Relaxed structures from a DFT study of AlCl3 adsorbed on α-cristobalite SiO2(101) with 4.9 F per nm²

They can include metastable forms and reference structures, such as a clean host or a free molecule. Learned potentials proposed many of the starting structures, and made any amorphous part.

A slab (AlCl3F8H8O56Si32), relaxed in r2SCAN+rVV10 with the first 40 atoms held:
108
Lattice="12.8567 0 0 -2.0524 12.6918 0 0 0 29" pbc="T T F"
H 7.08 2.814 5
H 3.353 5.987 5
H -0.375 9.16 5
H 8.755 12.333 5
H 1.73 0.184 5.474
H 10.859 3.357 5.474
H 7.132 6.53 5.474
H 3.405 9.703 5.474
O 5.86 1.102 6.332
O 2.133 4.275 6.332
O 11.262 7.448 6.332
O 7.535 10.621 6.332
Si 6.589 2.542 6.355
Si 2.862 5.715 6.355
Si -0.866 8.888 6.355
Si 8.264 12.061 6.355
Si 2.254 0.294 6.843
O 9.267 0.518 6.773
Si 11.383 3.467 6.843
O 5.539 3.691 6.773
Si 7.656 6.64 6.843
O 1.812 6.864 6.773
Si 3.929 9.813 6.843
O 10.941 10.037 6.773
O 0 2.816 6.898
O 9.129 5.989 6.898
O 5.402 9.162 6.898
O 1.675 12.335 6.898
Si 5.232 0.017 7.345
O 2.383 1.84 7.29
Si 1.505 3.19 7.345
O 11.512 5.013 7.29
Si 10.634 6.363 7.345
O 7.785 8.186 7.29
Si 6.907 9.536 7.345
O 4.058 11.358 7.29
O 7.806 2.577 7.414
O 4.078 5.75 7.414
O 0.351 8.923 7.414
O 9.48 12.096 7.414
Si 9.103 1.718 7.845
Si 5.376 4.891 7.846
Si 1.649 8.064 7.846
Si 10.778 11.237 7.843
O 10.411 2.67 7.866
O 6.68 5.845 7.865
O 2.953 9.02 7.865
O -0.777 12.196 7.867
O 5.268 0.651 8.831
O 1.532 3.804 8.84
O 10.67 7.005 8.828
O 6.935 10.165 8.833
O 8.904 1.121 9.33
O 5.167 4.297 9.33
O 1.451 7.469 9.33
O 10.573 10.646 9.328
Si 4.718 0.366 10.321
Si 1 3.546 10.338
O 9.383 5.262 10.265
Si 10.108 6.705 10.311
O 5.649 8.454 10.327
Si 6.396 9.888 10.329
O 1.928 11.62 10.301
O 0.264 2.098 10.367
O 3.667 1.519 10.735
O -0.056 4.688 10.747
O 9.042 7.835 10.738
O 5.358 11.047 10.749
Si 9.492 1.291 10.826
Si 5.791 4.447 10.816
Si 2.064 7.619 10.821
Si -1.66 10.749 10.816
O 10.972 0.63 10.894
O 7.261 3.787 10.861
O 3.533 6.956 10.884
O -0.177 10.128 10.855
O 9.661 2.843 11.221
O 5.933 5.999 11.234
O 2.217 9.172 11.236
Si 12.487 0.943 11.265
Si 8.765 4.176 11.283
Si 5.04 7.334 11.311
Si 1.325 10.507 11.295
O -1.539 12.31 11.257
O 5.924 0.399 11.388
O 2.215 3.581 11.392
O 11.32 6.738 11.377
O 7.624 9.923 11.373
O 8.518 0.521 11.839
Si 3.519 2.723 11.803
O 4.82 3.664 11.834
Si -0.228 5.904 11.802
O 1.073 6.85 11.827
Si 8.905 9.046 11.801
O 10.245 9.935 11.811
Si 5.18 12.249 11.814
F 8.789 4.793 12.725
F 12.546 1.53 12.793
F 5.069 7.895 12.778
F 1.34 11.085 12.755
F 3.299 2.132 13.234
F -0.426 5.316 13.238
F 8.685 8.467 13.236
F 4.969 11.663 13.247
Cl 9.031 11.916 14.14
Al 11.783 1.158 14.58
Cl 10.326 2.653 14.615
Cl 0.645 1.35 15.73

A slab (AlCl3F8H8O56Si32), relaxed in r2SCAN+rVV10 with the first 40 atoms held:
108
Lattice="12.8567 0 0 -2.0524 12.6918 0 0 0 29" pbc="T T F"
H 7.08 2.814 5
H 3.353 5.987 5
H -0.375 9.16 5
H 8.755 12.333 5
H 1.73 0.184 5.474
H 10.859 3.357 5.474
H 7.132 6.53 5.474
H 3.405 9.703 5.474
O 5.86 1.102 6.332
O 2.133 4.275 6.332
O 11.262 7.448 6.332
O 7.535 10.621 6.332
Si 6.589 2.542 6.355
Si 2.862 5.715 6.355
Si -0.866 8.888 6.355
Si 8.264 12.061 6.355
Si 2.254 0.294 6.843
O 9.267 0.518 6.773
Si 11.383 3.467 6.843
O 5.539 3.691 6.773
Si 7.656 6.64 6.843
O 1.812 6.864 6.773
Si 3.929 9.813 6.843
O 10.941 10.037 6.773
O 0 2.816 6.898
O 9.129 5.989 6.898
O 5.402 9.162 6.898
O 1.675 12.335 6.898
Si 5.232 0.017 7.345
O 2.383 1.84 7.29
Si 1.505 3.19 7.345
O 11.512 5.013 7.29
Si 10.634 6.363 7.345
O 7.785 8.186 7.29
Si 6.907 9.536 7.345
O 4.058 11.358 7.29
O 7.806 2.577 7.414
O 4.078 5.75 7.414
O 0.351 8.923 7.414
O 9.48 12.096 7.414
Si 9.104 1.718 7.846
Si 5.376 4.891 7.843
Si 1.648 8.064 7.845
Si 10.778 11.237 7.846
O 10.407 2.674 7.865
O 6.678 5.85 7.867
O 2.956 9.015 7.866
O -0.775 12.191 7.865
O 5.268 0.657 8.829
O 1.533 3.819 8.833
O 10.669 6.996 8.832
O 6.933 10.15 8.84
O 8.906 1.122 9.33
O 5.171 4.301 9.328
O 1.447 7.468 9.329
O 10.57 10.643 9.33
Si 4.707 0.357 10.313
O 0.248 2.106 10.325
Si 0.994 3.54 10.329
O 9.383 5.273 10.302
Si 10.12 6.711 10.322
Si 6.403 9.891 10.338
O 1.932 11.605 10.269
O 5.669 8.442 10.367
O 3.64 1.486 10.739
O -0.046 4.698 10.749
O 9.069 7.864 10.735
O 5.346 11.032 10.749
Si 9.52 1.272 10.82
Si 5.794 4.402 10.816
Si 2.037 7.634 10.825
Si -1.663 10.791 10.816
O 10.989 0.609 10.883
O 7.278 3.781 10.855
O 3.518 6.975 10.887
O -0.192 10.132 10.862
O 9.672 2.825 11.236
O 2.207 9.185 11.226
O -1.521 12.343 11.235
Si 12.496 0.987 11.311
Si 8.78 4.159 11.295
O 5.915 5.963 11.259
Si 5.031 7.288 11.263
Si 1.312 10.52 11.286
O 5.92 0.393 11.377
O 2.222 3.576 11.373
O 11.328 6.744 11.387
O 7.619 9.927 11.391
O 8.529 0.501 11.827
Si 3.503 2.699 11.802
O 4.842 3.588 11.811
Si -0.223 5.901 11.813
O 1.065 6.862 11.837
Si 8.922 9.069 11.803
O 10.224 10.008 11.833
Si 5.176 12.249 11.803
F 1.334 11.134 12.729
F 12.525 1.549 12.776
F 8.795 4.736 12.755
F 5.085 7.875 12.791
F 3.282 2.12 13.237
F -0.434 5.316 13.247
F 8.701 8.478 13.235
F 4.976 11.662 13.239
Cl 3.596 5.575 14.127
Al 4.328 7.495 14.579
Cl 2.895 9.011 14.637
Cl 6.059 7.649 15.717

A slab (AlCl3F8H8O56Si32), relaxed in r2SCAN+rVV10 with the first 40 atoms held:
108
Lattice="12.8567 0 0 -2.0524 12.6918 0 0 0 29" pbc="T T F"
H 7.08 2.814 5
H 3.353 5.987 5
H -0.375 9.16 5
H 8.755 12.333 5
H 1.73 0.184 5.474
H 10.859 3.357 5.474
H 7.132 6.53 5.474
H 3.405 9.703 5.474
O 5.86 1.102 6.332
O 2.133 4.275 6.332
O 11.262 7.448 6.332
O 7.535 10.621 6.332
Si 6.589 2.542 6.355
Si 2.862 5.715 6.355
Si -0.866 8.888 6.355
Si 8.264 12.061 6.355
Si 2.254 0.294 6.843
O 9.267 0.518 6.773
Si 11.383 3.467 6.843
O 5.539 3.691 6.773
Si 7.656 6.64 6.843
O 1.812 6.864 6.773
Si 3.929 9.813 6.843
O 10.941 10.037 6.773
O 0 2.816 6.898
O 9.129 5.989 6.898
O 5.402 9.162 6.898
O 1.675 12.335 6.898
Si 5.232 0.017 7.345
O 2.383 1.84 7.29
Si 1.505 3.19 7.345
O 11.512 5.013 7.29
Si 10.634 6.363 7.345
O 7.785 8.186 7.29
Si 6.907 9.536 7.345
O 4.058 11.358 7.29
O 7.806 2.577 7.414
O 4.078 5.75 7.414
O 0.351 8.923 7.414
O 9.48 12.096 7.414
Si 9.104 1.718 7.848
Si 5.376 4.891 7.845
Si 1.649 8.063 7.848
Si 10.781 11.242 7.837
O 10.407 2.673 7.865
O 6.679 5.847 7.865
O 2.953 9.018 7.865
O -0.773 12.195 7.865
O 5.263 0.643 8.834
O 1.53 3.814 8.835
O 10.656 6.994 8.835
O 6.938 10.154 8.841
O 8.904 1.122 9.333
O 5.173 4.292 9.328
O 1.447 7.471 9.334
O 10.587 10.646 9.319
Si 4.71 0.364 10.325
O 0.233 2.1 10.319
Si 0.975 3.536 10.326
O 9.368 5.234 10.274
Si 10.107 6.667 10.315
O 5.596 8.433 10.279
Si 6.342 9.863 10.312
O 1.925 11.616 10.319
O 3.663 1.519 10.734
O -0.065 4.696 10.736
O 5.321 11.028 10.738
Si 9.511 1.258 10.828
Si 5.777 4.44 10.821
Si 2.041 7.615 10.833
O 9.029 7.801 10.752
Si -1.649 10.803 10.803
O 10.983 0.604 10.888
O 7.247 3.778 10.892
O 3.506 6.938 10.912
O -0.189 10.136 10.885
O 5.923 5.998 11.23
O 2.204 9.168 11.246
O -1.525 12.346 11.244
Si 12.487 0.988 11.319
O 9.644 2.809 11.26
Si 8.758 4.146 11.3
Si 5.017 7.323 11.299
Si 1.318 10.507 11.32
O 5.926 0.405 11.384
O 2.19 3.57 11.386
O 11.297 6.717 11.392
O 7.549 9.854 11.398
Si 8.903 9.073 11.712
O 8.531 0.47 11.83
Si 3.495 2.722 11.8
O 4.793 3.671 11.832
Si -0.24 5.89 11.815
O 1.046 6.852 11.837
O 10.19 9.999 11.761
Si 5.167 12.236 11.804
F 8.805 4.767 12.742
F 12.522 1.564 12.777
F 5.096 7.919 12.751
F 1.356 11.085 12.777
F 3.292 2.132 13.234
F -0.439 5.283 13.24
F 8.779 8.505 13.239
F 4.954 11.642 13.235
Cl -1.212 8.615 14.425
Cl 9.143 11.16 14.684
Al 9.662 9.134 14.895
Cl 8.651 7.98 16.295

A slab (AlCl3F8H8O56Si32), relaxed in r2SCAN+rVV10 with the first 40 atoms held:
108
Lattice="12.8567 0 0 -2.0524 12.6918 0 0 0 29" pbc="T T F"
H 7.08 2.814 5
H 3.353 5.987 5
H -0.375 9.16 5
H 8.755 12.333 5
H 1.73 0.184 5.474
H 10.859 3.357 5.474
H 7.132 6.53 5.474
H 3.405 9.703 5.474
O 5.86 1.102 6.332
O 2.133 4.275 6.332
O 11.262 7.448 6.332
O 7.535 10.621 6.332
Si 6.589 2.542 6.355
Si 2.862 5.715 6.355
Si -0.866 8.888 6.355
Si 8.264 12.061 6.355
Si 2.254 0.294 6.843
O 9.267 0.518 6.773
Si 11.383 3.467 6.843
O 5.539 3.691 6.773
Si 7.656 6.64 6.843
O 1.812 6.864 6.773
Si 3.929 9.813 6.843
O 10.941 10.037 6.773
O 0 2.816 6.898
O 9.129 5.989 6.898
O 5.402 9.162 6.898
O 1.675 12.335 6.898
Si 5.232 0.017 7.345
O 2.383 1.84 7.29
Si 1.505 3.19 7.345
O 11.512 5.013 7.29
Si 10.634 6.363 7.345
O 7.785 8.186 7.29
Si 6.907 9.536 7.345
O 4.058 11.358 7.29
O 7.806 2.577 7.414
O 4.078 5.75 7.414
O 0.351 8.923 7.414
O 9.48 12.096 7.414
Si 9.104 1.716 7.843
Si 1.647 8.066 7.844
Si 10.778 11.239 7.845
O 10.407 2.672 7.865
Si 5.375 4.886 7.859
O 6.679 5.841 7.868
O 2.953 9.018 7.863
O -0.775 12.194 7.863
O 5.302 0.636 8.827
O 1.512 3.845 8.819
O 10.671 7.015 8.822
O 6.945 10.199 8.819
O 8.892 1.108 9.319
O 1.43 7.487 9.33
O 10.577 10.662 9.335
O 5.204 4.293 9.373
Si 4.723 0.475 10.317
Si 0.967 3.647 10.322
O 9.296 5.37 10.285
Si 10.077 6.787 10.304
O 5.528 8.584 10.263
Si 6.344 9.979 10.3
O 0.244 2.208 10.407
O 1.804 11.808 10.401
O 3.797 1.778 10.577
O -0.052 4.826 10.718
O 9.052 7.974 10.673
O 5.345 11.182 10.688
Si 9.508 1.322 10.799
Si 5.808 4.575 10.849
Si 2.01 7.722 10.822
Si -1.699 10.856 10.834
O 10.982 0.675 10.88
O 3.467 7.039 10.93
O -0.231 10.196 10.938
O 9.66 2.894 11.117
O 7.252 3.91 11.062
O 5.883 6.147 11.128
O 2.19 9.295 11.15
O -1.534 12.417 11.216
Si 12.477 1.052 11.34
O 2.234 3.742 11.326
Si 8.814 4.239 11.325
Si 4.975 7.469 11.281
Si 1.273 10.605 11.337
O 5.912 0.499 11.398
O 11.262 6.809 11.395
O 7.535 9.966 11.387
Si 3.484 2.84 11.734
O 8.524 0.603 11.847
Si -0.26 6.009 11.805
O 0.997 7.012 11.849
Si 8.861 9.141 11.777
O 10.142 10.115 11.837
Si 5.173 12.346 11.8
O 4.806 3.84 11.987
F 5.057 8.056 12.731
F 12.485 1.562 12.824
F 9.099 4.756 12.774
F 1.342 11.082 12.83
F 3.211 2.047 13.051
F -0.441 5.386 13.227
F 8.672 8.506 13.194
F 4.971 11.705 13.211
Al 5.194 4.113 14.024
Cl 6.581 5.668 14.141
Cl 5.99 2.225 14.463
Cl 3.245 4.694 14.549
